Relaxed structures from a DFT study of CH2C(O)CHC(CH)O adsorbed on Rh(111) precovered with 6.0 O per nm²

They can include metastable forms and reference structures, such as a clean host or a free molecule. Learned potentials proposed many of the starting structures, and made any amorphous part.

A slab (C5H4O8Rh64), relaxed in rev-vdW-DF2 with the first 32 atoms held:
81
Lattice="10.7803 0 0 -5.3901 9.336 0 0 0 22.5" pbc="T T F"
Rh 0 1.556 6
Rh 2.695 1.556 6
Rh 5.39 1.556 6
Rh 8.085 1.556 6
Rh -1.347 3.89 6
Rh 1.347 3.89 6
Rh 4.043 3.89 6
Rh 6.738 3.89 6
Rh -2.695 6.224 6
Rh 0 6.224 6
Rh 2.695 6.224 6
Rh 5.39 6.224 6
Rh -4.043 8.558 6
Rh -1.348 8.558 6
Rh 1.348 8.558 6
Rh 4.043 8.558 6
Rh 1.347 0.778 8.2
Rh 4.043 0.778 8.2
Rh 6.738 0.778 8.2
Rh 9.433 0.778 8.2
Rh 0 3.112 8.2
Rh 2.695 3.112 8.2
Rh 5.39 3.112 8.2
Rh 8.085 3.112 8.2
Rh -1.347 5.446 8.2
Rh 1.347 5.446 8.2
Rh 4.043 5.446 8.2
Rh 6.738 5.446 8.2
Rh -2.695 7.78 8.2
Rh 0 7.78 8.2
Rh 2.695 7.78 8.2
Rh 5.39 7.78 8.2
Rh 6.738 2.349 10.349
Rh 9.426 2.337 10.347
Rh 1.348 6.995 10.335
Rh 4.05 7.002 10.332
Rh 0.006 0.001 10.42
Rh 2.702 0.006 10.389
Rh 8.085 0.017 10.413
Rh 1.338 2.328 10.399
Rh 4.039 2.342 10.371
Rh -2.686 4.669 10.397
Rh 0.018 4.659 10.39
Rh 2.704 4.662 10.368
Rh 5.394 4.674 10.376
Rh -1.361 6.991 10.37
Rh 6.735 7.005 10.376
Rh -0.005 9.331 10.359
Rh 5.386 1.55 12.526
Rh 4.002 3.867 12.542
Rh 1.323 8.533 12.53
Rh 4.003 8.513 12.548
Rh 2.728 1.574 12.572
Rh -1.302 3.925 12.558
Rh 6.729 3.881 12.648
Rh 1.348 3.951 12.611
Rh 0.002 6.203 12.599
Rh 2.699 6.22 12.552
Rh -0.017 1.534 12.706
Rh 8.07 1.517 12.711
Rh -2.736 6.209 12.692
Rh 5.349 6.22 12.695
Rh -1.312 8.584 12.66
Rh -4.075 8.65 12.718
O 6.605 2.269 13.865
O -1.346 2.489 13.876
O 6.692 5.402 13.91
O 3.915 7.023 13.881
O 0.1 7.729 13.864
O -2.68 7.812 13.874
C 0.555 0.365 14.294
O 3.86 3.796 14.571
C 2.728 1.705 14.673
C 2.708 3.173 14.665
C 1.487 3.946 14.745
H 5.12 9.222 14.848
H 3.674 1.313 15.074
H 1.631 4.974 15.092
C 1.526 0.976 15.23
H 0.604 3.448 15.16
O 1.369 0.895 16.439

A slab (C5H4O8Rh64), relaxed in rev-vdW-DF2 with the first 32 atoms held:
81
Lattice="10.7803 0 0 -5.3901 9.336 0 0 0 22.5" pbc="T T F"
Rh 0 1.556 6
Rh 2.695 1.556 6
Rh 5.39 1.556 6
Rh 8.085 1.556 6
Rh -1.347 3.89 6
Rh 1.347 3.89 6
Rh 4.043 3.89 6
Rh 6.738 3.89 6
Rh -2.695 6.224 6
Rh 0 6.224 6
Rh 2.695 6.224 6
Rh 5.39 6.224 6
Rh -4.043 8.558 6
Rh -1.348 8.558 6
Rh 1.348 8.558 6
Rh 4.043 8.558 6
Rh 1.347 0.778 8.2
Rh 4.043 0.778 8.2
Rh 6.738 0.778 8.2
Rh 9.433 0.778 8.2
Rh 0 3.112 8.2
Rh 2.695 3.112 8.2
Rh 5.39 3.112 8.2
Rh 8.085 3.112 8.2
Rh -1.347 5.446 8.2
Rh 1.347 5.446 8.2
Rh 4.043 5.446 8.2
Rh 6.738 5.446 8.2
Rh -2.695 7.78 8.2
Rh 0 7.78 8.2
Rh 2.695 7.78 8.2
Rh 5.39 7.78 8.2
Rh 5.392 0.005 10.327
Rh 6.735 2.338 10.335
Rh 9.43 2.329 10.35
Rh -4.04 7.004 10.349
Rh 1.347 7.004 10.34
Rh 4.044 7.011 10.338
Rh 2.688 0.006 10.387
Rh 8.07 0.009 10.433
Rh 1.339 2.323 10.377
Rh 4.044 2.342 10.384
Rh -2.684 4.657 10.374
Rh 0.02 4.653 10.37
Rh 2.708 4.679 10.385
Rh 5.388 4.682 10.391
Rh -1.342 7.005 10.375
Rh -5.384 9.334 10.406
Rh 6.742 3.904 12.545
Rh 4.025 8.546 12.55
Rh -1.349 8.553 12.54
Rh 2.712 1.569 12.572
Rh 5.382 1.556 12.619
Rh -1.321 3.926 12.58
Rh 1.36 3.88 12.604
Rh 4.033 3.887 12.572
Rh -2.658 6.202 12.572
Rh -0.056 6.167 12.572
Rh 2.689 6.193 12.619
Rh 0.031 1.5 12.722
Rh 8.116 1.535 12.703
Rh 5.418 6.184 12.666
Rh -3.997 8.595 12.747
Rh 1.34 8.558 12.718
O 6.7 2.451 13.826
O 1.243 6.877 13.834
O 4.036 7.041 13.824
O -1.301 2.469 13.873
O -3.916 6.912 13.878
O -0.134 9.312 13.858
C 0.624 0.339 14.303
O 3.841 3.808 14.597
C 2.781 1.683 14.674
C 2.71 3.146 14.675
C 1.46 3.867 14.739
H 5.207 9.169 14.858
H 3.747 1.319 15.05
H 0.594 3.331 15.142
H 1.548 4.905 15.073
C 1.622 0.902 15.236
O 1.534 0.713 16.441

A slab (C5H4O8Rh64), relaxed in rev-vdW-DF2 with the first 32 atoms held:
81
Lattice="10.7803 0 0 -5.3901 9.336 0 0 0 22.5" pbc="T T F"
Rh 0 1.556 6
Rh 2.695 1.556 6
Rh 5.39 1.556 6
Rh 8.085 1.556 6
Rh -1.347 3.89 6
Rh 1.347 3.89 6
Rh 4.043 3.89 6
Rh 6.738 3.89 6
Rh -2.695 6.224 6
Rh 0 6.224 6
Rh 2.695 6.224 6
Rh 5.39 6.224 6
Rh -4.043 8.558 6
Rh -1.348 8.558 6
Rh 1.348 8.558 6
Rh 4.043 8.558 6
Rh 1.347 0.778 8.2
Rh 4.043 0.778 8.2
Rh 6.738 0.778 8.2
Rh 9.433 0.778 8.2
Rh 0 3.112 8.2
Rh 2.695 3.112 8.2
Rh 5.39 3.112 8.2
Rh 8.085 3.112 8.2
Rh -1.347 5.446 8.2
Rh 1.347 5.446 8.2
Rh 4.043 5.446 8.2
Rh 6.738 5.446 8.2
Rh -2.695 7.78 8.2
Rh 0 7.78 8.2
Rh 2.695 7.78 8.2
Rh 5.39 7.78 8.2
Rh 6.74 2.336 10.335
Rh -1.351 7.006 10.337
Rh 4.042 7.004 10.326
Rh 2.69 0.01 10.365
Rh 5.393 0.003 10.377
Rh 8.087 0.006 10.355
Rh 1.327 2.323 10.392
Rh 4.038 2.34 10.365
Rh 9.416 2.332 10.386
Rh -2.69 4.67 10.399
Rh 0.012 4.655 10.365
Rh 2.7 4.66 10.361
Rh 5.389 4.672 10.371
Rh -4.032 7 10.399
Rh 1.345 7.001 10.379
Rh 5.389 9.324 10.437
Rh 5.36 1.531 12.541
Rh 4.028 3.886 12.549
Rh 2.64 6.192 12.547
Rh 2.72 1.587 12.57
Rh -1.332 3.898 12.613
Rh 1.373 3.899 12.615
Rh 6.702 3.94 12.572
Rh 0.022 6.215 12.579
Rh 5.401 6.2 12.569
Rh 1.256 8.512 12.572
Rh 4.011 8.52 12.642
Rh -1.338 8.594 12.577
Rh 0.022 1.531 12.713
Rh -2.713 6.23 12.698
Rh -4.066 8.617 12.735
Rh 8.079 1.572 12.824
O 6.523 2.45 13.828
O 4.023 6.829 13.8
O -1.252 2.446 13.937
O -1.254 5.469 13.874
O -2.618 7.848 13.886
O 2.53 9.182 13.86
C 0.615 0.376 14.309
O 3.869 3.817 14.58
C 2.79 1.7 14.673
C 2.733 3.167 14.671
C 1.494 3.909 14.744
H 5.174 9.254 14.873
H 3.751 1.332 15.056
H 1.608 4.945 15.078
C 1.618 0.936 15.239
H 0.615 3.397 15.152
O 1.517 0.777 16.447

A slab (C5H4O8Rh64), relaxed in rev-vdW-DF2 with the first 32 atoms held:
81
Lattice="10.7803 0 0 -5.3901 9.336 0 0 0 22.5" pbc="T T F"
Rh 0 1.556 6
Rh 2.695 1.556 6
Rh 5.39 1.556 6
Rh 8.085 1.556 6
Rh -1.347 3.89 6
Rh 1.347 3.89 6
Rh 4.043 3.89 6
Rh 6.738 3.89 6
Rh -2.695 6.224 6
Rh 0 6.224 6
Rh 2.695 6.224 6
Rh 5.39 6.224 6
Rh -4.043 8.558 6
Rh -1.348 8.558 6
Rh 1.348 8.558 6
Rh 4.043 8.558 6
Rh 1.347 0.778 8.2
Rh 4.043 0.778 8.2
Rh 6.738 0.778 8.2
Rh 9.433 0.778 8.2
Rh 0 3.112 8.2
Rh 2.695 3.112 8.2
Rh 5.39 3.112 8.2
Rh 8.085 3.112 8.2
Rh -1.347 5.446 8.2
Rh 1.347 5.446 8.2
Rh 4.043 5.446 8.2
Rh 6.738 5.446 8.2
Rh -2.695 7.78 8.2
Rh 0 7.78 8.2
Rh 2.695 7.78 8.2
Rh 5.39 7.78 8.2
Rh 6.743 2.338 10.34
Rh 1.347 7.005 10.33
Rh 4.04 7.003 10.319
Rh 2.694 0.01 10.369
Rh 5.386 0 10.36
Rh 1.339 2.331 10.365
Rh 4.053 2.343 10.39
Rh 9.422 2.338 10.377
Rh -2.683 4.676 10.359
Rh 0.018 4.654 10.375
Rh 2.701 4.669 10.408
Rh 5.401 4.663 10.41
Rh -4.043 7.002 10.381
Rh -1.341 7.005 10.37
Rh -5.376 9.334 10.399
Rh 2.684 9.332 10.396
Rh 0.019 6.187 12.525
Rh 5.34 6.233 12.548
Rh -0.029 1.532 12.626
Rh 8.126 1.536 12.594
Rh 2.691 1.602 12.561
Rh 5.381 1.578 12.602
Rh -1.299 3.886 12.582
Rh 1.304 3.859 12.639
Rh 4.028 3.882 12.595
Rh -2.726 6.272 12.639
Rh -1.407 8.566 12.63
Rh 4.026 8.569 12.562
Rh 6.745 3.945 12.655
Rh 2.686 6.21 12.658
Rh -4.075 8.628 12.746
Rh 1.33 8.551 12.703
O 5.311 0.038 13.848
O 6.794 2.323 13.803
O -2.575 4.679 13.84
O 4.109 7.029 13.844
O 1.25 6.901 13.86
O -2.702 7.776 13.938
C 0.461 0.438 14.274
O 3.786 3.796 14.613
C 2.678 1.686 14.664
C 2.644 3.152 14.686
C 1.404 3.889 14.775
H 5.039 9.273 14.827
H 3.624 1.285 15.054
H 1.507 4.929 15.096
C 1.472 0.963 15.215
H 0.544 3.365 15.201
O 1.355 0.813 16.423

A slab (C5H4O8Rh64), relaxed in rev-vdW-DF2 with the first 32 atoms held:
81
Lattice="10.7803 0 0 -5.3901 9.336 0 0 0 22.5" pbc="T T F"
Rh 0 1.556 6
Rh 2.695 1.556 6
Rh 5.39 1.556 6
Rh 8.085 1.556 6
Rh -1.347 3.89 6
Rh 1.347 3.89 6
Rh 4.043 3.89 6
Rh 6.738 3.89 6
Rh -2.695 6.224 6
Rh 0 6.224 6
Rh 2.695 6.224 6
Rh 5.39 6.224 6
Rh -4.043 8.558 6
Rh -1.348 8.558 6
Rh 1.348 8.558 6
Rh 4.043 8.558 6
Rh 1.347 0.778 8.2
Rh 4.043 0.778 8.2
Rh 6.738 0.778 8.2
Rh 9.433 0.778 8.2
Rh 0 3.112 8.2
Rh 2.695 3.112 8.2
Rh 5.39 3.112 8.2
Rh 8.085 3.112 8.2
Rh -1.347 5.446 8.2
Rh 1.347 5.446 8.2
Rh 4.043 5.446 8.2
Rh 6.738 5.446 8.2
Rh -2.695 7.78 8.2
Rh 0 7.78 8.2
Rh 2.695 7.78 8.2
Rh 5.39 7.78 8.2
Rh -2.69 4.666 10.342
Rh 0.005 0.003 10.382
Rh 5.399 0.002 10.368
Rh 8.081 0.011 10.364
Rh -1.339 2.338 10.397
Rh 1.35 2.33 10.365
Rh 4.045 2.334 10.362
Rh 6.725 2.328 10.404
Rh 0.011 4.649 10.402
Rh 2.681 4.669 10.361
Rh 5.411 4.666 10.351
Rh -4.028 7.009 10.384
Rh -1.34 7.003 10.385
Rh 1.344 7.006 10.367
Rh 4.047 7.005 10.365
Rh -2.692 9.33 10.376
Rh 4.071 3.923 12.495
Rh 2.749 6.202 12.55
Rh 4.049 8.546 12.529
Rh -1.344 8.579 12.528
Rh 2.655 1.52 12.573
Rh 0.001 1.577 12.608
Rh 8.059 1.555 12.609
Rh 1.419 3.865 12.597
Rh 0.02 6.215 12.6
Rh 5.35 6.265 12.553
Rh -4.057 8.556 12.594
Rh -1.315 3.891 12.707
Rh 6.736 3.886 12.653
Rh -2.681 6.276 12.692
Rh 5.293 1.664 12.878
Rh 1.33 8.575 12.855
O 6.61 5.529 13.846
O 8.271 0.019 13.884
O 8.087 3.061 13.889
O -1.289 5.492 13.894
O 1.443 6.807 13.867
O -0.206 9.321 13.952
C 4.309 2.957 14.225
C 2.887 2.627 14.539
O 2 3.604 14.595
O -4.295 8.732 14.645
C 1.169 0.702 14.715
C 2.53 1.245 14.704
C -0.019 1.509 14.761
H 3.304 0.541 15.021
H 4.946 3.412 15
H 9.853 0.974 15.053
H 0.089 2.524 15.148
